Relaxed surfaces of MoCr2O6 (P42/mnm)

Miller indices refer to the conventional cell with roughly a = 4.6 Å, c = 8.8 Å. A slab's termination, or an adsorbate's site, needn't be the most stable one. Unless it was free, the lattice is the bulk crystal's, which may come from another functional.

A (110) slab with OH added as an adsorbate (Cr12HMo6O37, net moment 3 μB), relaxed in r2SCAN+U with the first 18 atoms held:
56
Lattice="6.48 0 0 0 8.8518 0 0 0 23.6508" pbc="T T F"
O 6.465 5.856 6.033
O 6.473 0.118 6.112
O 6.475 2.983 6.082
Mo 6.47 4.447 7.107
O 1.983 7.416 7.132
O 4.482 7.413 7.148
Cr 6.471 1.428 7.241
O 1.988 1.46 7.211
O 4.469 1.458 7.192
O 1.98 4.44 7.185
O 4.482 4.437 7.19
Cr 6.471 7.391 7.271
Cr 3.23 2.979 7.371
Cr 3.232 5.908 7.403
Mo 3.23 8.85 7.534
O 6.466 2.944 8.576
O 6.471 5.813 8.572
O 6.471 8.838 8.629
O 3.232 0.022 9.319
O 3.236 2.93 9.258
O 3.23 5.89 9.292
Cr 6.472 2.946 10.542
Cr 6.475 5.844 10.535
Cr 3.224 7.331 10.538
Mo 6.466 8.842 10.516
O 1.272 1.401 10.562
O 5.183 1.396 10.568
Cr 3.224 1.556 10.582
O 1.32 4.389 10.58
Mo 3.238 4.383 10.571
O 5.147 4.397 10.575
O 1.26 7.416 10.554
O 5.198 7.421 10.565
O 3.223 5.921 11.832
O 3.202 8.84 11.813
O 3.243 2.916 11.949
O 6.47 2.926 12.533
O 0.002 8.85 12.49
O 6.468 5.811 12.55
Mo 3.224 0.039 13.583
Cr 3.209 5.928 13.683
O 4.478 1.374 13.793
Cr 6.468 1.446 13.796
Cr 6.468 7.443 13.817
O 1.972 1.401 13.877
Cr 3.176 3.03 13.896
O 1.978 4.436 13.88
O 4.456 4.478 13.901
O 1.986 7.488 13.943
O 4.451 7.488 13.933
Mo 6.416 4.495 13.986
O 6.451 0.141 14.966
O 6.434 3.009 14.988
O 0 5.88 15.086
O 3.358 2.792 15.659
H 4.108 3.264 16.048

A (110) slab with O added as an adsorbate (Cr12Mo6O37, net moment 2 μB), relaxed in r2SCAN+U with the first 18 atoms held:
55
Lattice="6.48 0 0 0 8.8518 0 0 0 23.6508" pbc="T T F"
O 6.465 5.856 6.033
O 6.473 0.118 6.112
O 6.475 2.983 6.082
Mo 6.47 4.447 7.107
O 1.983 7.416 7.132
O 4.482 7.413 7.148
Cr 6.471 1.428 7.241
O 1.988 1.46 7.211
O 4.469 1.458 7.192
O 1.98 4.44 7.185
O 4.482 4.437 7.19
Cr 6.471 7.391 7.271
Cr 3.23 2.979 7.371
Cr 3.232 5.908 7.403
Mo 3.23 8.85 7.534
O 6.466 2.944 8.576
O 6.471 5.813 8.572
O 6.471 8.838 8.629
O 3.2 2.898 9.244
O 3.191 0.007 9.318
O 3.193 5.947 9.282
O 5.171 1.406 10.513
Cr 6.437 2.947 10.512
Mo 3.215 4.406 10.487
O 5.15 4.39 10.456
Cr 6.441 5.845 10.518
O 5.17 7.426 10.534
Mo 6.435 8.826 10.52
O 1.225 1.418 10.586
Cr 3.202 1.494 10.614
O 1.283 4.387 10.562
O 1.235 7.428 10.604
Cr 3.204 7.377 10.62
O 3.328 2.963 11.828
O 3.3 5.881 11.787
O 3.222 0.009 11.923
O 6.32 2.956 12.411
O 6.35 0.002 12.49
O 6.326 5.82 12.535
O 1.898 1.573 13.52
O 1.909 7.305 13.546
Cr 3.211 5.891 13.63
Cr 6.427 1.537 13.668
Cr 3.198 2.985 13.665
Mo 3.023 0.018 13.811
O 1.937 4.444 13.79
Cr 6.441 7.401 13.759
O 4.39 1.361 14.04
O 4.464 4.438 13.989
Mo 6.425 4.543 14.004
O 4.387 7.515 14.056
O 0.021 3.017 14.92
O 0.464 0.055 15.046
O 0.024 5.914 15.099
O 1.844 0.037 15.378

A (110) slab with O added as an adsorbate (Cr12Mo6O37, net moment 4 μB), relaxed in r2SCAN+U with the first 18 atoms held:
55
Lattice="6.48 0 0 0 8.8518 0 0 0 23.6508" pbc="T T F"
O 6.465 5.856 6.033
O 6.473 0.118 6.112
O 6.475 2.983 6.082
Mo 6.47 4.447 7.107
O 1.983 7.416 7.132
O 4.482 7.413 7.148
Cr 6.471 1.428 7.241
O 1.988 1.46 7.211
O 4.469 1.458 7.192
O 1.98 4.44 7.185
O 4.482 4.437 7.19
Cr 6.471 7.391 7.271
Cr 3.23 2.979 7.371
Cr 3.232 5.908 7.403
Mo 3.23 8.85 7.534
O 6.466 2.944 8.576
O 6.471 5.813 8.572
O 6.471 8.838 8.629
O 3.23 0.022 9.32
O 3.233 2.93 9.26
O 3.227 5.878 9.294
Cr 6.466 2.946 10.535
Cr 6.47 5.844 10.53
Cr 3.23 7.324 10.527
Mo 6.47 8.843 10.507
O 1.272 1.401 10.566
O 5.184 1.398 10.566
Cr 3.229 1.563 10.586
O 1.316 4.393 10.58
Mo 3.228 4.367 10.587
O 5.142 4.396 10.581
O 1.262 7.418 10.558
O 5.2 7.42 10.561
O 3.226 5.922 11.833
O 3.228 8.837 11.808
O 3.232 2.904 11.968
O 6.476 0.002 12.492
O 6.466 2.937 12.532
O 6.473 5.809 12.548
Mo 3.233 0.045 13.57
Cr 3.231 5.944 13.677
O 1.984 1.411 13.83
O 4.475 1.405 13.836
Cr 6.478 1.447 13.79
Cr 6.473 7.444 13.812
O 2.003 4.454 13.879
O 4.456 4.453 13.87
O 2 7.502 13.945
O 4.467 7.499 13.926
Cr 3.231 3.061 14.009
Mo 6.471 4.481 13.977
O 6.47 0.144 14.962
O 6.473 3.008 14.985
O 6.461 5.872 15.072
O 3.237 2.828 15.551

A (110) slab with O2H added as an adsorbate (Cr12HMo6O38, net moment 3 μB), relaxed in r2SCAN+U with the first 18 atoms held:
57
Lattice="6.48 0 0 0 8.8518 0 0 0 23.6508" pbc="T T F"
O 6.465 5.856 6.033
O 6.473 0.118 6.112
O 6.475 2.983 6.082
Mo 6.47 4.447 7.107
O 1.983 7.416 7.132
O 4.482 7.413 7.148
Cr 6.471 1.428 7.241
O 1.988 1.46 7.211
O 4.469 1.458 7.192
O 1.98 4.44 7.185
O 4.482 4.437 7.19
Cr 6.471 7.391 7.271
Cr 3.23 2.979 7.371
Cr 3.232 5.908 7.403
Mo 3.23 8.85 7.534
O 6.466 2.944 8.576
O 6.471 5.813 8.572
O 6.471 8.838 8.629
O 3.236 0.022 9.319
O 3.241 2.929 9.256
O 3.233 5.9 9.289
Cr 6.471 2.945 10.546
Cr 6.475 5.844 10.54
Cr 3.233 7.334 10.54
Mo 6.474 8.841 10.519
O 1.277 1.398 10.556
O 5.186 1.394 10.567
Cr 3.233 1.553 10.58
O 1.319 4.392 10.568
Mo 3.233 4.391 10.564
O 5.147 4.396 10.578
O 1.266 7.418 10.554
O 5.203 7.42 10.568
O 3.225 5.923 11.829
O 3.224 8.838 11.826
O 3.23 2.931 11.931
O 6.478 2.91 12.526
O 0.011 8.85 12.491
O 0.006 5.811 12.558
Mo 3.241 0.016 13.598
Cr 3.238 5.894 13.682
O 4.481 1.392 13.837
Cr 0.008 1.455 13.789
Cr 0.002 7.453 13.83
O 1.993 1.398 13.86
Cr 3.235 2.97 13.859
O 1.991 4.454 13.916
O 4.485 4.453 13.889
O 4.479 7.486 13.932
Mo 6.475 4.513 14.007
O 2.005 7.488 13.965
O 6.468 0.15 14.975
O 6.478 3.01 14.979
O 6.465 5.897 15.109
O 3.293 2.891 15.749
O 3.275 1.604 16.253
H 3.406 1.754 17.204

A (110) slab with O2H added as an adsorbate (Cr12HMo6O38, net moment 3 μB), relaxed in r2SCAN+U with the first 18 atoms held:
57
Lattice="6.48 0 0 0 8.8518 0 0 0 23.6508" pbc="T T F"
O 6.465 5.856 6.033
O 6.473 0.118 6.112
O 6.475 2.983 6.082
Mo 6.47 4.447 7.107
O 1.983 7.416 7.132
O 4.482 7.413 7.148
Cr 6.471 1.428 7.241
O 1.988 1.46 7.211
O 4.469 1.458 7.192
O 1.98 4.44 7.185
O 4.482 4.437 7.19
Cr 6.471 7.391 7.271
Cr 3.23 2.979 7.371
Cr 3.232 5.908 7.403
Mo 3.23 8.85 7.534
O 6.466 2.944 8.576
O 6.471 5.813 8.572
O 6.471 8.838 8.629
O 3.239 0.029 9.321
O 3.245 2.928 9.266
O 3.242 5.876 9.292
O 1.279 1.402 10.544
Cr 6.477 2.939 10.539
Cr 6.471 5.841 10.521
Cr 3.232 7.324 10.524
O 1.264 7.406 10.534
Mo 0.001 8.839 10.507
O 5.189 1.387 10.587
Cr 3.228 1.557 10.593
O 1.321 4.395 10.571
Mo 3.235 4.373 10.588
O 5.151 4.389 10.583
O 5.202 7.427 10.57
O 3.247 5.926 11.827
O 3.173 8.827 11.809
O 3.239 2.933 11.988
O 0.04 2.9 12.512
O 0.002 5.821 12.544
O 0.076 8.848 12.491
Mo 3.238 0 13.573
O 4.535 1.366 13.713
Cr 3.291 5.89 13.673
Cr 0.032 1.456 13.771
O 2.014 4.444 13.771
Cr 0.025 7.464 13.831
Cr 3.317 2.975 13.938
O 4.539 4.451 13.873
O 4.505 7.494 13.924
O 2.07 1.39 13.984
Mo 0.079 4.529 13.961
O 2.036 7.458 13.952
O 0.002 0.148 14.966
O 6.444 3.024 14.977
O 0.037 5.882 15.094
O 2.905 3.463 15.743
O 3.946 2.539 15.842
H 4.807 3.037 15.885

A (110) slab with O2H added as an adsorbate (Cr12HMo6O38, net moment 1 μB), relaxed in r2SCAN+U with the first 18 atoms held:
57
Lattice="6.48 0 0 0 8.8518 0 0 0 23.6508" pbc="T T F"
O 6.465 5.856 6.033
O 6.473 0.118 6.112
O 6.475 2.983 6.082
Mo 6.47 4.447 7.107
O 1.983 7.416 7.132
O 4.482 7.413 7.148
Cr 6.471 1.428 7.241
O 1.988 1.46 7.211
O 4.469 1.458 7.192
O 1.98 4.44 7.185
O 4.482 4.437 7.19
Cr 6.471 7.391 7.271
Cr 3.23 2.979 7.371
Cr 3.232 5.908 7.403
Mo 3.23 8.85 7.534
O 6.466 2.944 8.576
O 6.471 5.813 8.572
O 6.471 8.838 8.629
O 3.228 3.009 9.278
O 3.224 5.827 9.296
O 3.226 8.839 9.32
O 1.274 1.394 10.545
O 5.178 1.393 10.536
Cr 3.227 1.524 10.533
Cr 6.462 2.94 10.546
Cr 6.467 5.854 10.538
Cr 3.229 7.303 10.547
O 5.19 7.415 10.547
Mo 6.468 8.837 10.526
O 1.311 4.401 10.595
O 5.141 4.403 10.587
O 1.269 7.414 10.554
Mo 3.226 4.394 10.655
O 3.238 2.956 11.836
O 3.23 5.883 11.845
O 3.238 8.845 11.818
O 6.447 2.865 12.507
O 6.45 5.858 12.525
O 6.461 8.85 12.481
Mo 3.244 0.019 13.606
O 1.912 4.44 13.677
O 4.51 4.447 13.74
Cr 0.004 1.445 13.811
Cr 3.206 5.844 13.832
Cr 6.472 7.442 13.831
O 1.988 1.393 13.917
O 4.44 1.397 13.956
Cr 3.2 3.053 13.961
Mo 6.445 4.506 13.952
O 1.995 7.49 13.965
O 4.454 7.476 13.953
O 0.003 3.025 14.949
O 6.458 0.131 14.978
O 0.031 5.871 15.087
O 3.169 3.623 15.785
O 3.15 5.1 15.813
H 2.28 5.258 16.216

A (110) slab with OH added as an adsorbate (Cr12HMo6O37, net moment 3 μB), relaxed in r2SCAN+U with the first 18 atoms held:
56
Lattice="6.48 0 0 0 8.8518 0 0 0 23.6508" pbc="T T F"
O 6.465 5.856 6.033
O 6.473 0.118 6.112
O 6.475 2.983 6.082
Mo 6.47 4.447 7.107
O 1.983 7.416 7.132
O 4.482 7.413 7.148
Cr 6.471 1.428 7.241
O 1.988 1.46 7.211
O 4.469 1.458 7.192
O 1.98 4.44 7.185
O 4.482 4.437 7.19
Cr 6.471 7.391 7.271
Cr 3.23 2.979 7.371
Cr 3.232 5.908 7.403
Mo 3.23 8.85 7.534
O 6.466 2.944 8.576
O 6.471 5.813 8.572
O 6.471 8.838 8.629
O 3.25 2.904 9.241
O 3.25 0.011 9.31
O 3.245 5.952 9.281
O 1.266 1.419 10.524
Cr 6.472 2.95 10.527
O 1.303 4.394 10.487
Mo 3.221 4.413 10.489
O 5.166 4.381 10.537
Cr 6.475 5.846 10.528
Mo 0.009 8.831 10.527
O 5.21 1.419 10.568
Cr 3.24 1.489 10.625
O 1.274 7.428 10.552
Cr 3.246 7.389 10.631
O 5.207 7.431 10.582
O 3.191 2.965 11.829
O 3.201 5.891 11.798
O 3.205 0.014 11.924
O 0.08 2.95 12.423
O 0.042 0.003 12.464
O 0.051 5.803 12.526
O 4.554 1.518 13.613
Cr 3.297 5.887 13.642
Cr 6.385 1.455 13.73
Cr 3.303 2.986 13.662
O 4.51 7.408 13.736
O 4.53 4.443 13.83
Cr 6.443 7.428 13.77
O 2.012 1.445 13.876
O 2.025 4.436 13.95
O 1.991 7.435 13.942
Mo 3.167 8.848 13.862
Mo 0.074 4.519 13.983
O 6.386 0.157 14.926
O 6.446 2.997 14.914
O 6.452 5.894 15.08
O 3.739 0.178 15.636
H 4.712 0.174 15.782

A (110) slab with OH added as an adsorbate (Cr12HMo6O37, net moment 1 μB), relaxed in r2SCAN+U with the first 18 atoms held:
56
Lattice="6.48 0 0 0 8.8518 0 0 0 23.6508" pbc="T T F"
O 6.465 5.856 6.033
O 6.473 0.118 6.112
O 6.475 2.983 6.082
Mo 6.47 4.447 7.107
O 1.983 7.416 7.132
O 4.482 7.413 7.148
Cr 6.471 1.428 7.241
O 1.988 1.46 7.211
O 4.469 1.458 7.192
O 1.98 4.44 7.185
O 4.482 4.437 7.19
Cr 6.471 7.391 7.271
Cr 3.23 2.979 7.371
Cr 3.232 5.908 7.403
Mo 3.23 8.85 7.534
O 6.466 2.944 8.576
O 6.471 5.813 8.572
O 6.471 8.838 8.629
O 3.252 2.952 9.282
O 3.246 5.89 9.302
O 3.249 8.84 9.33
O 1.286 1.399 10.545
Cr 0.006 2.945 10.536
O 1.326 4.402 10.484
Mo 3.236 4.407 10.472
O 5.15 4.401 10.535
Cr 0.003 5.849 10.537
Mo 0.008 8.839 10.529
O 5.202 1.395 10.582
O 1.278 7.407 10.557
O 5.213 7.412 10.593
Cr 3.245 1.456 10.654
Cr 3.245 7.372 10.663
O 3.204 3.023 11.824
O 3.201 5.812 11.827
O 3.217 8.845 11.914
O 0.057 0 12.465
O 0.06 2.951 12.514
O 0.056 5.78 12.529
O 4.528 1.488 13.655
Cr 3.28 2.984 13.681
Cr 3.275 5.883 13.682
O 4.517 7.392 13.717
Cr 6.46 1.458 13.754
Cr 6.478 7.411 13.758
Mo 3.254 0.007 13.911
O 2.011 1.423 13.898
O 4.507 4.435 13.887
O 2.01 7.457 13.942
O 2.022 4.431 13.993
Mo 0.051 4.477 14.001
O 6.373 0.133 14.926
O 6.454 2.984 14.979
O 6.45 5.89 15.062
O 3.758 0.081 15.706
H 4.731 0.115 15.86
